Relaxed structures from a DFT study of Si on Hf's site next to Y on Hf's site in HfO2 (P21/c)

They can include metastable forms, forms that only their symmetry keeps from distorting, and reference structures, such as a clean host or a free molecule. Many lattices were held, and may come from another functional. Learned potentials proposed many of the starting structures, and made any amorphous part.

A supercell with the defect (30 Hf, 64 O, 1 Si and 1 Y atoms, charge -1), relaxed in r2SCAN:
96
Lattice="1.7293 0 -10.4475 9.3624 0 5.2101 -5.1136 -10.3633 0.0068" pbc="T T T"
O -1.229 -8.707 -9.653
Hf 0.443 -2.351 -9.319
Hf -2.505 -10.147 -8.927
O -0.797 -6.067 -8.639
O 4.355 -0.892 -8.624
O 1.095 -9.087 -7.999
O 1.063 -3.819 -7.945
O 1.5 -6.459 -7.793
O 1.52 -1.315 -7.619
O -1.718 -9.468 -7.041
O 3.372 -4.295 -7.041
Hf -0.024 -5.418 -6.761
Hf 5.094 -0.209 -6.753
Hf 5.113 -5.386 -6.744
Y 2.289 -8.015 -6.338
Hf 2.205 -2.81 -6.303
Hf 7.289 -2.818 -6.339
O -1.217 -6.898 -6.033
O 4.057 -6.88 -5.989
O 3.905 -1.693 -6.009
O 0.626 -3.917 -5.354
O 5.735 -3.895 -5.355
O 0.576 -9.159 -5.288
O 5.812 -9.047 -5.213
O 1.071 -6.394 -5.099
O 6.309 -6.394 -5.111
O 6.257 -1.274 -5.13
O 1.067 -1.264 -4.994
O 8.079 -3.455 -4.489
O -2.184 -8.655 -4.428
O 2.944 -3.464 -4.424
O 2.987 -8.669 -4.317
Hf -0.44 -7.562 -4.158
Hf -0.464 -2.474 -4.204
Hf 4.715 -7.589 -4.131
Hf 4.649 -2.352 -4.141
Hf -3.399 -10.07 -3.66
Hf 1.765 -10.138 -3.7
Hf 1.778 -4.968 -3.685
Hf 6.887 -4.946 -3.728
O -1.643 -6.07 -3.414
O 3.483 -6.035 -3.423
O 3.405 -0.906 -3.392
O 8.592 -0.888 -3.42
O 0.181 -9.023 -2.719
O 5.299 -9.047 -2.666
O 0.217 -3.792 -2.725
O 5.299 -3.845 -2.744
O 0.676 -6.511 -2.508
O 5.798 -6.516 -2.508
O 5.767 -1.337 -2.528
O 0.255 -1.171 -2.295
O 7.638 -4.286 -1.861
O -2.606 -9.484 -1.803
O 2.467 -9.537 -1.774
O 2.484 -4.298 -1.79
Hf 4.194 -0.221 -1.553
Hf -0.906 -5.427 -1.53
Hf 4.195 -5.401 -1.544
Hf 9.321 -0.215 -1.506
Hf 1.321 -7.992 -1.103
Hf 6.429 -8 -1.101
Hf 6.419 -2.834 -1.129
Hf 1.255 -2.768 -1.023
O -2.078 -6.893 -0.798
O 3.041 -6.918 -0.829
O 2.99 -1.705 -0.812
O 8.139 -1.739 -0.83
O -0.246 -9.112 -0.144
O 4.853 -9.112 -0.116
O -0.261 -3.966 -0.107
O 4.861 -3.929 -0.133
O 0.264 -6.461 0.086
O 5.347 -6.446 0.101
O 5.322 -1.268 0.066
O 0.352 -1.408 0.333
O 7.208 -3.562 0.704
O 2.064 -8.669 0.807
O 2.092 -3.51 0.781
Hf -1.332 -7.55 1.07
Hf 3.785 -7.541 1.094
Hf 3.764 -2.379 1.072
Hf 0.818 -10.148 1.438
Hf 0.875 -4.982 1.52
Hf 5.994 -4.988 1.508
O 7.528 -1.106 1.728
O 2.591 -6.066 1.82
O 4.523 -8.893 2.444
O 4.448 -3.822 2.484
O 4.932 -6.452 2.726
O 4.943 -1.334 2.714
O 1.928 -9.725 3.33
Si 8.024 -0.665 3.253
O 6.775 -4.277 3.364
Hf 5.512 -8.025 4.149
O 7.396 -1.729 4.329

A supercell with the defect (30 Hf, 64 O, 1 Si and 1 Y atoms, charge -1), relaxed in HSE06:
96
Lattice="1.7293 0 -10.4475 9.3624 0 5.2101 -5.1136 -10.3633 0.0068" pbc="T T T"
O -1.21 -8.728 -9.673
Hf 0.439 -2.353 -9.315
Hf -2.499 -10.144 -8.928
O -0.808 -6.085 -8.621
O 4.345 -0.907 -8.604
O 1.112 -9.085 -8.003
O 1.074 -3.82 -7.953
O 1.49 -6.454 -7.785
O 1.51 -1.316 -7.612
O -1.706 -9.449 -7.06
O 3.383 -4.276 -7.059
Hf -0.03 -5.419 -6.76
Hf 5.091 -0.208 -6.75
Hf 5.107 -5.387 -6.741
Y 2.291 -8.013 -6.337
Hf 2.212 -2.81 -6.305
Hf 7.288 -2.821 -6.34
O -1.227 -6.881 -6.015
O 4.039 -6.858 -5.967
O 3.894 -1.675 -5.989
O 0.636 -3.911 -5.363
O 5.743 -3.894 -5.362
O 0.589 -9.156 -5.294
O 5.827 -9.03 -5.205
O 1.06 -6.392 -5.092
O 6.299 -6.394 -5.104
O 6.246 -1.276 -5.121
O 1.055 -1.262 -4.987
O 8.086 -3.47 -4.504
O -2.17 -8.67 -4.448
O 2.955 -3.479 -4.441
O 2.999 -8.686 -4.338
Hf -0.441 -7.56 -4.157
Hf -0.468 -2.478 -4.209
Hf 4.712 -7.589 -4.131
Hf 4.645 -2.35 -4.138
Hf -3.389 -10.062 -3.667
Hf 1.772 -10.135 -3.701
Hf 1.783 -4.965 -3.681
Hf 6.892 -4.946 -3.729
O -1.654 -6.088 -3.395
O 3.469 -6.05 -3.402
O 3.396 -0.92 -3.374
O 8.584 -0.902 -3.406
O 5.311 -3.847 -2.751
O 5.31 -9.05 -2.67
O 0.194 -9.023 -2.725
O 0.229 -3.79 -2.733
O 0.665 -6.507 -2.499
O 5.785 -6.516 -2.5
O 5.755 -1.336 -2.52
O 0.236 -1.171 -2.289
O 7.65 -4.27 -1.88
O -2.593 -9.468 -1.821
O 2.48 -9.519 -1.792
O 2.494 -4.281 -1.805
Hf 4.189 -0.223 -1.551
Hf -0.912 -5.428 -1.528
Hf 4.188 -5.401 -1.542
Hf 9.318 -0.215 -1.507
Hf 1.325 -7.992 -1.101
Hf 6.433 -8 -1.103
Hf 6.422 -2.837 -1.13
Hf 1.256 -2.768 -1.018
O -2.086 -6.876 -0.778
O 3.028 -6.899 -0.808
O 2.977 -1.688 -0.792
O 8.126 -1.724 -0.815
O -0.231 -9.114 -0.148
O 4.866 -9.109 -0.124
O -0.25 -3.968 -0.113
O 4.872 -3.927 -0.139
O 0.253 -6.465 0.095
O 5.337 -6.447 0.11
O 5.307 -1.27 0.075
O 0.344 -1.414 0.343
O 7.222 -3.585 0.682
O 2.077 -8.687 0.791
O 2.1 -3.525 0.765
Hf -1.335 -7.55 1.072
Hf 3.782 -7.539 1.096
Hf 3.756 -2.378 1.073
Hf 0.823 -10.151 1.437
Hf 0.878 -4.983 1.521
Hf 5.998 -4.988 1.509
O 7.504 -1.142 1.74
O 2.577 -6.085 1.841
O 4.55 -8.879 2.433
O 4.458 -3.821 2.477
O 4.921 -6.442 2.735
O 4.929 -1.33 2.726
O 1.94 -9.727 3.312
O 6.783 -4.265 3.348
Si 8.01 -0.682 3.251
Hf 5.521 -8.023 4.151
O 7.383 -1.723 4.344

A supercell with the defect (30 Hf, 64 O, 1 Si and 1 Y atoms, charge -1), relaxed in PBEsol:
96
Lattice="1.7293 0 -10.4475 9.3624 0 5.2101 -5.1136 -10.3633 0.0068" pbc="T T T"
O -1.233 -8.704 -9.653
Hf 0.449 -2.345 -9.321
Hf -2.506 -10.145 -8.925
O -0.798 -6.064 -8.64
O 4.357 -0.886 -8.627
O 1.089 -9.082 -7.995
O 1.064 -3.818 -7.942
O 1.5 -6.462 -7.793
O 1.522 -1.318 -7.627
O -1.719 -9.473 -7.037
O 3.373 -4.3 -7.039
Hf -0.023 -5.422 -6.76
Hf 5.098 -0.212 -6.752
Hf 5.116 -5.393 -6.744
Y 2.279 -8.014 -6.333
Hf 2.203 -2.815 -6.304
Hf 7.291 -2.819 -6.341
O -1.217 -6.901 -6.034
O 4.05 -6.884 -5.99
O 3.905 -1.698 -6.013
O 5.738 -3.896 -5.354
O 0.577 -9.158 -5.287
O 0.627 -3.919 -5.35
O 5.805 -9.055 -5.216
O 1.071 -6.395 -5.102
O 6.308 -6.395 -5.114
O 6.256 -1.271 -5.133
O 1.071 -1.263 -5.004
O 8.082 -3.451 -4.489
O -2.185 -8.651 -4.426
O 2.945 -3.462 -4.423
O 2.987 -8.666 -4.319
Hf -0.438 -7.558 -4.157
Hf -0.46 -2.466 -4.197
Hf 4.716 -7.585 -4.132
Hf 4.653 -2.348 -4.143
Hf -3.399 -10.069 -3.663
Hf 1.764 -10.133 -3.701
Hf 1.776 -4.964 -3.685
Hf 6.885 -4.939 -3.73
O -1.644 -6.067 -3.415
O 3.482 -6.036 -3.423
O 3.407 -0.903 -3.396
O 8.594 -0.885 -3.42
O 0.182 -9.024 -2.718
O 5.299 -9.047 -2.666
O 0.217 -3.797 -2.722
O 5.3 -3.845 -2.744
O 0.675 -6.514 -2.511
O 5.798 -6.517 -2.511
O 5.769 -1.338 -2.53
O 0.271 -1.186 -2.307
O 7.638 -4.289 -1.858
O -2.606 -9.486 -1.804
O 2.469 -9.539 -1.774
O 2.486 -4.302 -1.789
Hf 4.197 -0.227 -1.554
Hf -0.904 -5.433 -1.529
Hf 4.198 -5.407 -1.543
Hf 9.324 -0.222 -1.506
Hf 1.318 -7.997 -1.103
Hf 6.426 -8.004 -1.101
Hf 6.418 -2.837 -1.128
Hf 1.256 -2.776 -1.024
O -2.081 -6.896 -0.799
O 3.04 -6.921 -0.828
O 2.994 -1.711 -0.813
O 8.142 -1.745 -0.831
O -0.251 -9.112 -0.143
O 4.853 -9.112 -0.113
O -0.26 -3.967 -0.103
O 4.864 -3.931 -0.131
O 0.262 -6.459 0.085
O 5.347 -6.446 0.098
O 5.324 -1.266 0.064
O 0.357 -1.404 0.324
O 7.207 -3.551 0.712
O 2.06 -8.663 0.805
O 2.094 -3.507 0.784
Hf -1.331 -7.545 1.071
Hf 3.786 -7.54 1.095
Hf 3.768 -2.374 1.072
Hf 0.812 -10.141 1.439
Hf 0.873 -4.979 1.52
Hf 5.992 -4.984 1.507
O 7.541 -1.079 1.717
O 2.592 -6.064 1.819
O 4.505 -8.912 2.452
O 4.45 -3.823 2.486
O 4.932 -6.464 2.721
O 4.945 -1.335 2.709
O 1.904 -9.709 3.333
Si 8.038 -0.639 3.257
O 6.775 -4.282 3.367
Hf 5.509 -8.032 4.149
O 7.399 -1.724 4.329

A supercell with the defect (30 Hf, 64 O, 1 Si and 1 Y atoms, charge -1), relaxed in RPBE:
96
Lattice="1.7293 0 -10.4475 9.3624 0 5.2101 -5.1136 -10.3633 0.0068" pbc="T T T"
O -1.277 -8.66 -9.611
Hf 0.454 -2.342 -9.332
Hf -2.513 -10.153 -8.924
O -0.769 -6.022 -8.68
O 4.382 -0.854 -8.666
O 1.069 -9.077 -7.985
O 1.048 -3.813 -7.937
O 1.516 -6.472 -7.8
O 1.537 -1.318 -7.637
O -1.747 -9.512 -6.998
O 3.345 -4.344 -6.999
Hf -0.017 -5.42 -6.764
Hf 5.099 -0.209 -6.758
Hf 5.117 -5.391 -6.747
Y 2.276 -8.012 -6.334
Hf 2.198 -2.813 -6.302
Hf 7.304 -2.806 -6.342
O -1.194 -6.938 -6.072
O 3.931 -1.737 -6.054
O 4.085 -6.936 -6.04
O 0.561 -9.162 -5.284
O 0.61 -3.928 -5.341
O 5.73 -3.899 -5.349
O 5.773 -9.099 -5.232
O 1.087 -6.398 -5.113
O 6.319 -6.398 -5.12
O 6.272 -1.264 -5.145
O 1.089 -1.267 -5.013
O 8.066 -3.416 -4.463
O -2.217 -8.619 -4.385
O 2.919 -3.428 -4.389
O 2.952 -8.623 -4.28
Hf -0.44 -7.565 -4.162
Hf -0.459 -2.465 -4.191
Hf 4.713 -7.595 -4.138
Hf 4.654 -2.354 -4.149
Hf -3.415 -10.084 -3.653
Hf 1.761 -10.138 -3.701
Hf 1.773 -4.973 -3.688
Hf 6.883 -4.942 -3.729
O -1.617 -6.027 -3.457
O 3.511 -6.003 -3.468
O 8.615 -0.851 -3.455
O 3.427 -0.871 -3.432
O 0.162 -9.023 -2.713
O 5.281 -9.043 -2.661
O 0.202 -3.796 -2.715
O 5.283 -3.841 -2.738
O 0.688 -6.52 -2.523
O 5.816 -6.522 -2.521
O 5.783 -1.343 -2.542
O 0.314 -1.18 -2.31
O -2.639 -9.52 -1.77
O 2.462 -4.341 -1.76
O 7.61 -4.328 -1.819
O 2.437 -9.583 -1.734
Hf 4.199 -0.222 -1.56
Hf -0.904 -5.432 -1.532
Hf 4.201 -5.406 -1.549
Hf 9.322 -0.221 -1.508
Hf 1.317 -7.993 -1.105
Hf 6.423 -8.002 -1.097
Hf 6.416 -2.829 -1.127
Hf 1.256 -2.773 -1.031
O 3.068 -6.962 -0.869
O 8.172 -1.787 -0.87
O 3.021 -1.748 -0.855
O -2.066 -6.933 -0.839
O -0.273 -9.113 -0.137
O 4.834 -9.121 -0.1
O -0.276 -3.968 -0.099
O 4.85 -3.937 -0.127
O 0.274 -6.453 0.073
O 5.359 -6.445 0.089
O 5.345 -1.261 0.054
O 0.369 -1.396 0.307
O 2.027 -8.618 0.838
O 2.076 -3.479 0.816
O 7.17 -3.491 0.764
Hf 3.784 -7.552 1.096
Hf -1.334 -7.548 1.065
Hf 3.774 -2.379 1.066
Hf 0.811 -10.137 1.445
Hf 0.872 -4.983 1.519
Hf 5.988 -4.988 1.506
O 7.616 -0.98 1.679
O 2.622 -6.026 1.778
O 4.441 -8.95 2.474
O 4.436 -3.822 2.494
O 4.948 -6.486 2.71
O 4.97 -1.337 2.694
Si 8.08 -0.587 3.25
O 1.883 -9.712 3.372
O 6.754 -4.313 3.401
Hf 5.489 -8.04 4.151
O 7.436 -1.728 4.278

A supercell with the defect (46 Hf, 96 O, 1 Si and 1 Y atoms, charge -1), relaxed in r2SCAN:
144
Lattice="-4.2489 10.3633 -5.2169 4.2489 10.3633 5.2169 11.0918 -5.1816 -5.2374" pbc="T T T"
Hf 7.732 5.399 -8.92
O 6.171 6.52 -7.942
O 6.655 3.84 -7.727
O 6.65 9.036 -7.705
O 3.378 6.061 -7.059
O 8.486 11.256 -7.069
O 8.474 0.859 -7.022
O 8.488 6.057 -7.035
Hf 5.072 4.937 -6.76
Hf 5.086 10.151 -6.757
Hf 7.305 2.373 -6.318
Hf 2.179 7.547 -6.347
Hf 7.309 7.552 -6.316
O 3.913 8.63 -6.067
O 9.028 -1.744 -6.049
O 3.909 3.45 -6.043
O 9.035 3.458 -6.042
O -1.214 8.653 -6.021
O 9.003 8.656 -6.038
O 5.758 1.25 -5.351
O 10.848 1.256 -5.365
O 0.61 11.632 -5.369
O 5.735 11.614 -5.375
O 10.845 11.637 -5.357
O 10.842 -3.926 -5.318
O 5.726 6.42 -5.349
O 10.787 6.379 -5.293
O 0.611 6.463 -5.332
O 6.238 3.928 -5.123
O 1.094 9.111 -5.148
O 6.195 9.092 -5.035
O 2.964 6.818 -4.506
O 8.052 1.74 -4.417
O 8.033 6.906 -4.433
O -2.173 12.076 -4.411
O 2.938 12.051 -4.434
O 8.053 12.057 -4.447
Hf 4.653 2.803 -4.164
Hf 9.776 2.817 -4.15
Hf 4.657 7.898 -4.212
Hf 9.768 7.99 -4.15
Hf 9.771 13.161 -4.15
Hf 9.767 -2.375 -4.139
Hf -0.474 7.987 -4.139
Hf -0.462 13.189 -4.139
Hf 4.659 13.191 -4.134
Hf 1.686 10.587 -3.788
Hf 6.872 0.22 -3.719
Hf 11.99 0.235 -3.729
Hf 1.761 5.385 -3.708
Hf 6.884 5.402 -3.69
Hf 11.983 5.404 -3.702
Hf 6.843 10.643 -3.679
Hf 11.987 10.568 -3.714
Hf 6.867 15.759 -3.709
O 8.605 -0.847 -3.451
O 3.28 9.263 -3.497
O 3.493 4.307 -3.41
O 8.6 4.329 -3.437
O 8.524 9.445 -3.389
O -1.642 9.491 -3.411
O 3.454 14.653 -3.402
O 8.594 14.673 -3.442
O 10.415 1.337 -2.754
O 0.213 11.639 -2.778
O 5.401 11.83 -2.799
O 5.324 1.346 -2.739
O 0.191 6.51 -2.72
O 10.405 6.529 -2.714
O 5.332 6.578 -2.727
O 10.411 11.688 -2.742
O 5.306 16.909 -2.734
O 0.62 14.268 -2.57
O 5.811 -1.322 -2.523
O 0.693 3.837 -2.493
O 10.892 3.845 -2.517
O 5.801 3.865 -2.51
O 0.676 9.017 -2.508
O 10.897 9.029 -2.516
O 5.797 14.278 -2.5
O 5.369 9.192 -2.319
Si 3.772 9.697 -1.969
O 2.786 11.001 -1.899
O 2.518 0.895 -1.818
O 7.62 0.863 -1.822
O 12.693 6.013 -1.778
O 2.528 6.075 -1.837
O 7.602 6.067 -1.803
O 7.627 11.233 -1.817
O 2.495 16.417 -1.808
Hf 4.21 -0.216 -1.562
Hf -0.902 4.944 -1.535
Hf 4.229 4.954 -1.53
Hf 9.32 4.984 -1.534
Hf -0.883 10.145 -1.51
Hf 9.325 10.141 -1.543
Hf -0.893 15.329 -1.527
Hf 4.246 15.341 -1.516
Hf 1.318 2.361 -1.076
Hf 6.446 2.38 -1.114
Hf 11.545 2.376 -1.114
Hf 1.302 7.529 -1.105
Hf 11.545 7.551 -1.099
Y 1.413 12.711 -1.109
Hf 6.382 12.697 -1.083
Hf 1.319 17.922 -1.086
Hf 6.382 7.605 -1.026
O 3.142 8.631 -0.895
O 13.266 3.446 -0.812
O 3.034 3.486 -0.794
O 8.159 3.459 -0.835
O 8.123 8.656 -0.811
O 3.187 13.841 -0.765
O 4.862 6.406 -0.11
O 9.982 6.435 -0.117
O 4.943 11.676 0.005
O 0.236 3.927 0.119
O 5.372 3.906 0.086
O 10.472 3.922 0.095
O 0.282 9.083 0.101
O 10.461 9.104 0.087
O 0.193 14.33 0.127
O 5.445 14.32 0.117
O 0.235 19.474 0.137
O 5.465 8.965 0.305
O 2.091 6.904 0.75
O 7.211 6.862 0.779
O 12.289 6.923 0.802
O 7.265 12.026 0.78
O 2.061 17.274 0.815
O 2.115 12.05 0.905
Hf 3.826 8.017 1.114
Hf 8.897 7.996 1.067
Hf 3.84 13.129 1.089
Hf 5.998 5.389 1.52
Hf 5.982 10.583 1.498
O 2.569 4.295 1.803
O 2.604 9.47 1.816
O 7.74 9.488 1.804
O 2.621 14.687 1.803
O 4.436 6.544 2.494
O 4.429 11.682 2.565
O 4.904 9.046 2.783
Hf 3.347 10.147 3.72
